Relaxed point defects in Si3Sn2Zn5N10 (I-4)

Each is one defect in a periodic cell, named by the atoms that it adds and removes. Nearby atoms may have rearranged, and its site needn't be the most stable one. Unless it was free, the lattice is the bulk crystal's, which may come from another functional.

Al in place of one Si atom (AlN60Si17Sn12Zn30, charge +1), loosely relaxed in HSE06:
120
Lattice="-10.1631 0 0 0 -10.1631 0 -5.0816 -5.0816 13.2013" pbc="T T T"
Sn -4.057 -8.081 0.005
Sn -8.141 -6.095 0.015
Zn -5.082 -5.08 0.002
Sn -2.023 -4.068 0.016
Sn -6.109 -2.083 0.007
N -5.571 -8.803 1.199
N -9.627 -6.849 1.193
N -6.646 -5.455 1.224
N -3.518 -4.709 1.224
N -0.537 -3.316 1.193
N -4.591 -1.363 1.197
N -2.639 -7.387 1.262
N -7.527 -2.778 1.263
N -0.776 -10.52 1.376
N -9.388 -9.807 1.375
Si -5.085 -10.166 2.187
Zn -2.017 -9.075 2.221
Zn -10.165 -5.081 2.204
Zn -8.15 -1.092 2.224
Si -9.323 -8.198 2.25
Zn -6.099 -7.101 2.271
Si -3.089 -6.029 2.27
Si -7.076 -4.137 2.27
Zn -4.064 -3.063 2.272
Si -11.003 -1.966 2.25
N -7.854 -7.807 3.111
N -2.309 -2.353 3.113
N -6.433 -10.675 3.161
N -3.735 -9.655 3.158
N -1.697 -5.59 3.217
N -8.469 -4.574 3.215
N -10.59 -8.537 3.337
N -5.718 -3.806 3.349
N -9.741 -1.623 3.342
N -4.445 -6.359 3.351
Sn -3.044 -11.121 4.399
Sn -7.123 -9.205 4.398
Zn -4.055 -8.067 4.42
Zn -8.077 -6.164 4.381
Si -5.082 -5.082 4.396
Zn -2.087 -3.999 4.382
Zn -6.11 -2.101 4.421
Zn -10.164 -10.161 4.463
Sn -11.204 -7.037 4.494
Sn -9.125 -3.127 4.492
N -6.364 -5.729 5.429
N -3.799 -4.434 5.429
N -4.527 -11.852 5.572
N -11.741 -10.504 5.637
N -8.588 -9.819 5.638
N -5.64 -8.474 5.572
N -9.654 -6.428 5.647
N -10.673 -3.735 5.647
N -2.472 -7.81 5.69
N -7.695 -2.355 5.691
Si -6.06 -7.081 6.528
Si -4.104 -3.081 6.527
Zn -5.083 -10.163 6.593
Zn -3.105 -6.063 6.557
Si -10.166 -5.083 6.626
Zn -7.061 -4.102 6.556
Zn -11.166 -12.159 6.661
Si -8.16 -11.143 6.669
Si -12.17 -9.183 6.67
Zn -9.161 -8.165 6.662
N -12.903 -12.814 7.531
N -7.423 -7.511 7.533
N -6.769 -10.706 7.605
N -3.398 -9.623 7.606
N -4.751 -6.642 7.576
N -11.528 -5.587 7.581
N -8.803 -4.577 7.579
N -5.416 -3.518 7.575
N -9.528 -11.439 7.745
N -10.8 -8.889 7.744
Zn -9.143 -13.147 8.786
Sn -6.068 -12.194 8.786
Zn -13.159 -11.2 8.767
Si -10.163 -10.162 8.784
Zn -7.166 -9.128 8.766
Sn -4.097 -8.133 8.784
Zn -11.185 -7.181 8.786
Sn -8.124 -6.072 8.776
Zn -5.082 -5.079 8.797
Sn -12.204 -4.09 8.776
N -11.44 -10.809 9.826
N -8.884 -9.519 9.828
N -10.72 -13.555 9.984
N -7.554 -12.868 9.996
N -4.584 -11.507 9.998
N -5.579 -8.819 9.997
N -12.774 -7.461 9.996
N -9.61 -6.769 9.984
N -6.662 -5.414 10.003
N -13.665 -4.748 10.005
Si -11.125 -12.147 10.919
Zn -8.151 -11.141 10.919
Zn -12.176 -9.188 10.919
Si -9.201 -8.178 10.916
Si -7.082 -14.212 10.988
Zn -14.238 -13.215 10.992
Si -5.083 -10.164 10.99
Zn -6.088 -7.111 10.991
Si -13.245 -6.116 10.988
Zn -10.164 -5.081 10.95
N -12.504 -12.592 11.933
N -7.822 -7.734 11.931
N -8.452 -14.652 12.001
N -5.742 -13.827 12.002
N -9.812 -11.714 11.97
N -6.448 -10.624 11.982
N -13.881 -9.703 11.98
N -10.515 -8.609 11.968
N -14.584 -6.502 12.002
N -11.877 -5.675 12.002
Al -5.081 -5.083 12.919
Zn -11.996 -14.175 12.983
Zn -8.329 -6.152 12.982
Zn -6.122 -12.241 13.179
Zn -14.205 -8.088 13.179

Al in place of one Si atom (AlN60Si17Sn12Zn30, atomic moments summing to 0.8 μB), loosely relaxed in HSE06:
120
Lattice="-10.1631 0 0 0 -10.1631 0 -5.0816 -5.0816 13.2013" pbc="T T T"
Al -10.161 -10.162 0.002
Sn -4.087 -8.12 0.013
Zn -1.031 -7.161 0.014
Sn -2.043 -4.086 -0.001
Zn -9.128 -3.003 0.014
Sn -6.074 -2.045 0.012
N -8.79 -9.493 1.106
N -1.37 -0.668 1.108
N -5.565 -8.8 1.227
N -9.601 -6.772 1.195
N -6.636 -5.434 1.225
N -3.523 -4.731 1.225
N -0.559 -3.388 1.194
N -4.596 -1.365 1.228
N -2.649 -7.415 1.263
N -7.511 -2.747 1.262
Zn -1.998 -9.177 2.133
Zn -8.165 -0.987 2.133
Si -5.079 -10.164 2.206
Si -9.151 -8.167 2.153
Zn -10.162 -5.081 2.201
Si -1.009 -1.996 2.157
Zn -6.074 -7.089 2.276
Si -3.083 -6.054 2.269
Si -7.076 -4.11 2.267
Zn -4.085 -3.075 2.276
N -6.432 -10.66 3.191
N -3.726 -9.668 3.19
N -10.496 -8.597 3.176
N -7.807 -7.705 3.183
N -1.689 -5.632 3.218
N -8.47 -4.529 3.219
N -2.354 -2.459 3.181
N -9.825 -1.565 3.177
N -4.436 -6.358 3.365
N -5.725 -3.807 3.365
Sn -3.044 -11.154 4.401
Zn -10.162 -10.163 4.394
Sn -7.116 -9.174 4.399
Zn -4.041 -8.079 4.418
Sn -11.144 -7.125 4.403
Zn -8.073 -6.107 4.402
Si -5.079 -5.083 4.406
Zn -2.088 -4.056 4.403
Sn -9.181 -3.036 4.403
Zn -6.119 -2.087 4.417
N -6.356 -5.717 5.451
N -3.805 -4.447 5.452
N -4.533 -11.861 5.594
N -11.723 -10.516 5.624
N -8.6 -9.81 5.625
N -5.627 -8.468 5.594
N -9.666 -6.44 5.628
N -10.656 -3.722 5.626
N -2.421 -7.825 5.655
N -7.738 -2.339 5.655
Si -6.051 -7.073 6.541
Zn -3.073 -6.086 6.534
Zn -7.087 -4.078 6.532
Si -4.109 -3.092 6.543
Zn -5.08 -10.164 6.599
Si -10.161 -5.081 6.6
Zn -11.167 -12.171 6.664
Si -8.171 -11.136 6.659
Si -12.154 -9.192 6.659
Zn -9.157 -8.155 6.665
N -7.416 -7.503 7.549
N -12.907 -12.823 7.55
N -6.776 -10.711 7.61
N -3.385 -9.616 7.611
N -4.727 -6.641 7.581
N -11.521 -5.577 7.575
N -8.8 -4.586 7.575
N -5.433 -3.524 7.582
N -9.526 -11.44 7.75
N -10.798 -8.887 7.75
Zn -9.141 -13.156 8.793
Sn -6.074 -12.2 8.798
Zn -13.156 -11.203 8.781
Si -10.162 -10.164 8.792
Zn -7.167 -9.123 8.78
Sn -4.084 -8.126 8.799
Zn -11.183 -7.171 8.794
Sn -8.121 -6.064 8.794
Zn -5.079 -5.082 8.808
Sn -12.202 -4.1 8.795
N -11.438 -10.806 9.834
N -8.884 -9.521 9.833
N -10.713 -13.555 9.979
N -7.54 -12.894 10.02
N -4.587 -11.514 10.016
N -5.574 -8.811 10.016
N -12.781 -7.433 10.02
N -9.608 -6.772 9.979
N -6.646 -5.415 10.03
N -13.678 -4.749 10.03
Si -11.13 -12.16 10.926
Zn -8.16 -11.157 10.927
Zn -12.164 -9.17 10.927
Si -9.192 -8.167 10.926
Si -5.08 -10.163 11.004
Zn -10.164 -5.083 11.002
Si -7.087 -14.235 11.053
Zn -14.254 -13.244 11.071
Zn -6.07 -7.08 11.072
Si -13.236 -6.093 11.052
N -12.497 -12.593 11.928
N -7.827 -7.732 11.93
N -8.474 -14.685 12.012
N -9.813 -11.726 11.974
N -6.448 -10.647 11.973
N -13.875 -9.679 11.973
N -10.508 -8.601 11.974
N -11.851 -5.643 12.013
N -5.748 -13.871 12.083
N -14.577 -6.455 12.084
Zn -12.244 -14.212 13.192
Sn -13.198 -11.158 13.2
Zn -10.162 -10.164 13.197
Zn -8.081 -6.114 13.193

Al in place of one Si atom (AlN60Si17Sn12Zn30, charge -1), relaxed in HSE06:
120
Lattice="-10.1631 0 0 0 -10.1631 0 -5.0816 -5.0816 13.2013" pbc="T T T"
Sn -4.083 -8.123 0.007
Zn -1.029 -7.168 0.008
Zn -5.08 -5.082 0
Zn -9.131 -2.995 0.009
Sn -6.078 -2.041 0.006
Al 0.001 0.001 0
N -8.792 -9.496 1.112
N -1.368 -0.668 1.113
N -5.563 -8.799 1.228
N -9.602 -6.769 1.198
N -6.64 -5.433 1.227
N -3.52 -4.732 1.228
N -0.557 -3.395 1.198
N -4.598 -1.364 1.228
N -2.65 -7.417 1.265
N -7.51 -2.746 1.266
Zn -1.993 -9.179 2.13
Zn -8.167 -0.984 2.132
Si -5.079 -10.163 2.205
Si -9.153 -8.166 2.151
Zn -10.161 -5.083 2.199
Si -1.008 -1.999 2.151
Zn -6.076 -7.089 2.27
Si -3.084 -6.055 2.268
Si -7.077 -4.11 2.267
Zn -4.084 -3.075 2.27
N -6.431 -10.66 3.193
N -3.727 -9.667 3.193
N -10.496 -8.595 3.181
N -7.807 -7.704 3.182
N -1.692 -5.634 3.224
N -8.469 -4.53 3.224
N -2.354 -2.46 3.182
N -9.828 -1.568 3.18
N -4.437 -6.359 3.367
N -5.724 -3.806 3.367
Sn -3.043 -11.154 4.397
Zn -10.162 -10.164 4.392
Sn -7.117 -9.174 4.397
Zn -4.041 -8.078 4.419
Sn -11.143 -7.126 4.402
Zn -8.074 -6.108 4.402
Si -5.08 -5.082 4.406
Zn -2.087 -4.056 4.401
Sn -9.18 -3.038 4.402
Zn -6.118 -2.086 4.419
N -6.356 -5.718 5.451
N -3.805 -4.445 5.452
N -4.53 -11.859 5.593
N -11.723 -10.517 5.623
N -8.6 -9.811 5.624
N -5.629 -8.468 5.593
N -9.668 -6.44 5.628
N -10.656 -3.722 5.626
N -2.421 -7.825 5.657
N -7.739 -2.339 5.656
Si -6.051 -7.074 6.542
Zn -3.073 -6.085 6.537
Zn -7.087 -4.078 6.536
Si -4.109 -3.089 6.543
Zn -5.08 -10.164 6.601
Si -10.161 -5.081 6.6
Zn -11.165 -12.171 6.664
Si -8.17 -11.136 6.659
Si -12.153 -9.193 6.658
Zn -9.158 -8.156 6.665
N -12.904 -12.822 7.545
N -7.419 -7.504 7.544
N -6.776 -10.713 7.609
N -3.384 -9.613 7.608
N -4.727 -6.644 7.578
N -11.52 -5.576 7.574
N -8.802 -4.588 7.575
N -5.434 -3.519 7.578
N -9.525 -11.44 7.75
N -10.798 -8.888 7.75
Zn -9.135 -13.157 8.8
Sn -6.07 -12.2 8.804
Zn -13.156 -11.202 8.782
Si -10.162 -10.164 8.795
Zn -7.166 -9.125 8.783
Sn -4.09 -8.127 8.806
Zn -11.187 -7.17 8.8
Sn -8.116 -6.063 8.8
Zn -5.079 -5.081 8.809
Sn -12.206 -4.101 8.799
N -11.437 -10.807 9.835
N -8.886 -9.519 9.835
N -10.713 -13.552 9.978
N -7.539 -12.89 10.02
N -4.582 -11.516 10.008
N -5.578 -8.81 10.008
N -12.784 -7.436 10.019
N -9.609 -6.775 9.978
N -6.647 -5.415 10.019
N -13.675 -4.748 10.02
Si -11.133 -12.161 10.934
Zn -8.154 -11.159 10.931
Zn -12.169 -9.167 10.931
Si -9.189 -8.166 10.935
Si -5.08 -10.163 10.994
Zn -10.162 -5.083 11.003
Si -7.077 -14.237 11.05
Zn -14.259 -13.25 11.069
Zn -6.064 -7.074 11.071
Si -13.246 -6.091 11.05
N -12.497 -12.592 11.935
N -7.826 -7.732 11.937
N -8.474 -14.686 12.002
N -9.81 -11.724 11.974
N -6.443 -10.644 11.973
N -13.88 -9.683 11.973
N -10.513 -8.603 11.974
N -11.85 -5.641 12.003
N -5.747 -13.874 12.089
N -14.576 -6.452 12.089
Zn -12.249 -14.214 13.192
Sn -13.201 -11.161 13.196
Sn -7.122 -9.165 13.195
Zn -8.074 -6.111 13.192
